Relaxed structures: Pnma ThS2(011) on P4mm BaTiO3(110)

1 cell of ThS2(011) on 3 of BaTiO3(110), with [100] along [1-11]; the film is strained by +2.3% and −4.8% in the plane and +1.5% along its normal. The learned potential PET-MAD placed the film on the substrate, for up to three pairs of terminations. DFT then relaxed up to 6 Å on each side of the interface, with the rest of the substrate held and the rest of the film rigid, and the same atoms of each slab alone.

The interface (21 Ba, 63 O, 48 S, 24 Th and 21 Ti atoms), relaxed in r2SCAN+rVV10:
177
Lattice="4.0379 5.6231 0 -8.0758 5.6231 0 0 0 56" pbc="T T F"
O -6.103 7.019 6.687
O -2.065 7.019 6.687
O 1.973 7.019 6.687
Ba -4.04 5.618 7.708
Ba -0.002 5.618 7.708
Ba -4.04 11.241 7.708
O -4.111 2.929 7.87
O -0.074 2.929 7.87
O -4.111 8.552 7.87
Ti -1.979 2.592 7.951
Ti -6.017 8.215 7.951
Ti -1.979 8.215 7.951
O -6.12 4.353 9.194
O -2.082 4.353 9.194
O 1.956 4.353 9.194
O -2.053 1.456 9.357
O -6.091 7.079 9.357
O -2.053 7.079 9.357
Ba 0.016 2.79 10.707
Ti -5.972 5.542 10.663
Ti -1.935 5.542 10.663
Ti 2.103 5.542 10.663
O -4.129 5.612 10.661
O -0.091 5.612 10.661
O 3.947 5.612 10.661
Ba -4.022 8.413 10.707
Ba 0.016 8.413 10.707
O -2.063 4.217 12.089
O 1.974 4.217 12.089
O -6.101 7.029 12.089
O -2.063 7.029 12.089
O 1.974 7.029 12.089
O -2.063 9.841 12.089
Ti -1.951 2.812 13.495
O -0.085 2.812 13.495
Ba -8.063 5.623 13.495
Ba -4.025 5.623 13.495
Ba 0.013 5.623 13.495
Ti -5.989 8.435 13.495
O -4.123 8.435 13.495
Ti -1.951 8.435 13.495
O -0.085 8.435 13.495
O -2.063 4.217 14.901
O 1.974 4.217 14.901
O -6.101 7.029 14.901
O -2.063 7.029 14.901
O 1.974 7.029 14.901
O -2.063 9.841 14.901
Ba -4.025 2.812 16.307
Ba 0.013 2.812 16.307
Ti -5.989 5.623 16.307
O -4.123 5.623 16.307
Ti -1.951 5.623 16.307
O -0.085 5.623 16.307
Ti 2.087 5.623 16.307
O 3.953 5.623 16.307
Ba -4.025 8.435 16.307
O -2.063 4.217 17.712
O 1.974 4.217 17.712
O -6.101 7.029 17.712
O -2.063 7.029 17.712
O 1.974 7.029 17.712
O -2.063 9.841 17.712
Ti -1.951 2.812 19.118
O -0.085 2.812 19.118
Ba -8.063 5.623 19.118
Ba -4.025 5.623 19.118
Ba 0.013 5.623 19.118
Ti -5.989 8.435 19.118
O -4.123 8.435 19.118
Ti -1.951 8.435 19.118
O -0.085 8.435 19.118
O 1.976 4.255 20.503
O -2.066 7.036 20.506
O 1.966 7.042 20.519
O -6.098 7.064 20.531
O -2.062 9.846 20.543
O -2.062 4.206 20.562
Ba -4.036 2.817 21.943
Ba 0.03 2.813 21.909
O -0.087 5.634 21.94
Ti 2.111 5.623 21.866
O 3.938 5.651 21.907
Ba -4.02 8.425 21.891
Ti -5.976 5.614 21.985
O -4.131 5.613 21.963
Ti -1.946 5.566 21.963
O -2.035 1.451 23.34
O 2.007 4.228 23.254
O -2.079 7.075 23.283
O -2.077 4.358 23.449
O -6.109 6.99 23.365
O -2.133 9.901 23.406
O 0.004 2.847 24.59
O -4.156 8.355 24.6
Ti -5.974 8.541 24.638
Ba 0.108 5.714 24.743
Ti -2.018 8.302 24.652
O -0.212 8.51 24.689
Ba 0.005 0.054 24.786
Ti -1.821 2.7 24.751
Ba -4.094 5.569 24.89
O 2.094 4.337 25.92
O -2.068 6.909 25.999
O -1.978 1.645 26.135
S -6.294 7.151 26.894
S -2.986 9.571 27.088
S -0.724 4.397 27.244
S -3.943 3.702 27.736
Th 2.208 4.041 28.038
Th -1.73 7.124 28.126
Th -1.67 2.729 29.068
Th -5.659 5.386 29.106
S 0.693 6.249 29.205
S -4.241 7.732 29.309
S 3.814 5.488 30.102
S -2.42 5.139 30.324
S 0.769 3.281 30.672
S -1.457 8.665 30.814
S -2.305 2.268 31.784
S -5.519 6.263 31.797
Th -0.146 5.855 31.901
Th -4.173 8.688 31.935
Th -3.9 4.262 32.948
Th 0.161 1.456 32.959
S 2.28 5.061 33.114
S -2.591 6.713 33.124
S -0.805 4.019 34.053
S -2.607 9.953 34.06
S 0.155 7.538 34.693
S -5.683 7.843 34.7
S -0.688 1.174 35.638
S -3.89 5.148 35.628
Th 1.435 4.779 35.792
Th -2.584 7.599 35.801
Th -2.301 3.149 36.843
Th -6.315 5.966 36.854
S -0.992 5.599 37.019
S -4.197 9.57 37.009
S 0.794 2.906 37.948
S -1.008 8.84 37.955
S 1.755 6.424 38.587
S -4.084 6.73 38.594
S -2.291 4.034 39.523
S -7.165 5.683 39.533
Th -0.985 6.486 39.696
Th -5.042 9.289 39.687
Th -0.702 2.035 40.738
Th -4.716 4.852 40.749
S 0.607 4.486 40.914
S -2.598 8.457 40.904
S -5.682 7.415 41.843
S 0.591 7.726 41.85
S 3.354 5.311 42.483
S -2.485 5.616 42.489
S -0.692 2.921 43.418
S -5.566 4.57 43.428
Th 0.614 5.372 43.591
Th -3.443 8.175 43.582
Th -3.182 3.705 44.581
Th -7.148 6.625 44.575
S 2.264 3.419 44.783
S -1.025 7.284 44.778
S -4.093 6.266 45.78
S 2.222 6.613 45.765
S -0.985 4.39 46.228
S -3.023 9.937 46.233
S 0.995 2.044 47.301
S -4.162 3.287 47.321
Th 2.595 4.261 47.525
Th -1.749 6.711 47.521
Th -1.669 2.5 48.288
Th -5.496 5.614 48.286
S 0.707 5.97 48.863
S -4.019 7.863 48.909
S -0.028 0.107 49.445
S -2.631 4.885 49.449

The strained slab of Pnma ThS2(011) alone (48 S and 24 Th atoms), relaxed in r2SCAN+rVV10:
72
Lattice="4.0379 5.6231 0 -8.0758 5.6231 0 0 0 35.84" pbc="T T F"
S -0.652 4.706 6.71
S -3.292 9.447 6.718
S 0.726 1.701 7.268
S -3.994 3.589 7.299
Th 2.199 3.961 7.855
Th -1.633 7.069 7.851
Th -1.527 2.864 8.615
Th -5.878 5.278 8.611
S 0.881 6.296 8.832
S -4.296 7.503 8.845
S -2.272 5.175 9.927
S -4.284 10.845 9.924
S 0.82 3.286 10.383
S -1.451 8.561 10.399
S -2.232 2.262 11.377
S -5.52 6.125 11.372
Th -0.059 5.827 11.562
Th -4.168 8.536 11.565
Th 0.19 1.366 12.609
Th -3.872 4.172 12.598
S 2.309 4.97 12.764
S -2.562 6.622 12.774
S -0.776 3.929 13.704
S -2.579 9.863 13.71
S 0.184 7.447 14.343
S -5.654 7.753 14.35
S -0.66 1.083 15.288
S -3.861 5.057 15.278
Th 1.463 4.689 15.442
Th -2.555 7.509 15.451
Th -2.272 3.058 16.493
Th -6.287 5.875 16.504
S -0.963 5.509 16.669
S -4.168 9.48 16.659
S 0.823 2.815 17.599
S -0.98 8.749 17.605
S 1.783 6.334 18.238
S -4.055 6.639 18.245
S -2.262 3.944 19.173
S -7.137 5.593 19.183
Th -0.956 6.395 19.346
Th -5.013 9.198 19.337
Th -0.673 1.945 20.388
Th -4.688 4.762 20.399
S 0.636 4.396 20.564
S -2.569 8.367 20.554
S -5.654 7.325 21.493
S 0.62 7.636 21.5
S 3.382 5.22 22.133
S -2.456 5.526 22.14
S -0.663 2.83 23.068
S -5.537 4.479 23.078
Th 0.643 5.282 23.241
Th -3.414 8.085 23.232
Th -3.153 3.614 24.231
Th -7.119 6.534 24.225
S 2.292 3.329 24.433
S -0.997 7.193 24.428
S -4.064 6.176 25.43
S 2.251 6.523 25.416
S -0.956 4.3 25.878
S -2.994 9.846 25.884
S 1.024 1.953 26.951
S -4.133 3.197 26.971
Th 2.623 4.17 27.175
Th -1.72 6.621 27.171
Th -1.64 2.41 27.938
Th -5.468 5.524 27.937
S 0.736 5.88 28.513
S -3.99 7.773 28.559
S 0 0.017 29.095
S -2.603 4.795 29.099
